Relaxed structures: FeAs4

Films of FeAs4 were cut with (001), (010) or (110) faces. Each has the bulk's composition, and bare surfaces. The in-plane lattice was held at the bulk's, and all atoms relaxed.

FeAs4 (C2/m), relaxed in r2SCAN:
{"group": "C2/m", "cell": {"a": 10.291, "b": 3.754, "c": 4.954, "beta": 108.9}, "sites": [["As", "4i", 0.058, 0.5, 0.7635], ["As", "4i", 0.2209, 0, 0.3229], ["Fe", "2a", 0, 0, 0]]}

The (001) surface of FeAs4 (C2/m), 9.3 Å film, relaxed in r2SCAN:
10
Lattice="5.4776 -0.0019 0 -1.2839 3.5257 0 0 0 20.6197" pbc="T T F"
As 3.131 1.14 6.416
As -0.218 1.917 7.131
Fe 1.512 0.551 7.944
As 1.802 2.653 9.054
As 4.06 3.475 9.48
As 4.642 1.691 11.14
As 1.422 2.514 11.566
Fe 2.996 1.091 12.675
As 3.442 3.25 13.489
As 1.377 0.502 14.204

The (010) surface of FeAs4 (C2/m), 11.2 Å film, spin-polarized, relaxed in r2SCAN:
30
Lattice="9.8702 -0.0171 0 -0.8043 4.8901 0 0 0 22.332" pbc="T T F"
As 0.398 1.513 6.366
As 6.806 1.794 6.36
As 2.26 3.079 6.36
As 8.667 3.36 6.366
Fe 4.533 2.436 6.798
Fe 0 0 8.301
As 7.623 0.575 8.282
As 1.443 4.298 8.282
As 4.133 0.897 8.517
As 4.933 3.976 8.517
As 0.349 1.45 10.233
As 6.803 1.925 10.237
Fe 4.533 2.436 10.247
As 2.263 2.948 10.237
As 8.717 3.423 10.233
Fe 0 0 12.085
As 7.6 0.494 12.095
As 4.184 0.987 12.099
As 4.882 3.886 12.099
As 1.466 4.379 12.095
As 0.4 1.539 13.815
As 8.666 3.334 13.815
As 6.78 1.845 14.05
Fe 4.533 2.436 14.031
As 2.286 3.028 14.05
Fe 0 0 15.534
As 7.597 0.625 15.972
As 4.135 0.924 15.966
As 4.931 3.949 15.966
As 1.469 4.248 15.972

The (010) surface of FeAs4 (C2/m), 11.2 Å film, spin-polarized, relaxed in PBEsol:
30
Lattice="9.8249 0 0 -0.7922 4.8458 0 0 0 22.332" pbc="T T F"
As 0.356 1.418 6.416
As 8.677 3.428 6.416
As 6.698 1.984 6.5
As 2.335 2.861 6.5
Fe 4.516 2.423 6.912
As 7.64 0.608 8.311
As 1.393 4.237 8.311
Fe 0 0 8.353
As 4.089 0.921 8.518
As 4.943 3.925 8.518
As 0.338 1.4 10.215
As 6.763 1.936 10.249
Fe 4.516 2.423 10.244
As 2.27 2.909 10.249
As 8.695 3.445 10.215
Fe 0 0 12.088
As 7.578 0.486 12.083
As 4.178 1.022 12.117
As 4.854 3.823 12.117
As 1.454 4.359 12.083
As 0.427 1.502 13.814
As 8.606 3.344 13.814
As 6.702 1.814 14.021
Fe 4.516 2.423 13.979
As 2.331 3.031 14.021
Fe 0 0 15.42
As 7.644 0.439 15.832
As 1.389 4.407 15.832
As 4.16 1.005 15.916
As 4.873 3.841 15.916

The (110) surface of FeAs4 (C2/m), 10.5 Å film, relaxed in r2SCAN:
15
Lattice="4.9558 0.0045 0 -1.6732 5.2158 0 0 0 23.0505" pbc="T T F"
As -0.647 5.156 6.739
As 0.938 3.401 7.174
Fe 0.149 1.355 8.156
As 2.37 4.581 8.802
As 3.583 2.582 9.563
As 1.416 1.515 10.03
As 0.872 4.7 10.781
Fe 0.002 2.694 11.525
As 4.088 0.692 12.269
As 3.544 3.877 13.021
As 1.377 2.81 13.487
As 2.591 0.811 14.249
Fe -0.144 4.032 14.895
As 4.022 1.991 15.877
As 0.652 0.231 16.312

The (110) surface of FeAs4 (C2/m), 10.5 Å film, relaxed in PBEsol:
15
Lattice="4.9101 0 0 -1.6625 5.1949 0 0 0 23.0505" pbc="T T F"
As -0.641 5.148 6.781
As 0.909 3.33 7.212
Fe 0.133 1.352 8.19
As 2.332 4.577 8.806
As 3.566 2.577 9.578
As 1.393 1.517 10.044
As 0.844 4.667 10.798
Fe 0 2.682 11.525
As 4.066 0.698 12.252
As 3.517 3.847 13.006
As 1.344 2.787 13.472
As 2.578 0.787 14.244
Fe -0.133 4.012 14.86
As 4.001 2.035 15.838
As 0.641 0.217 16.27
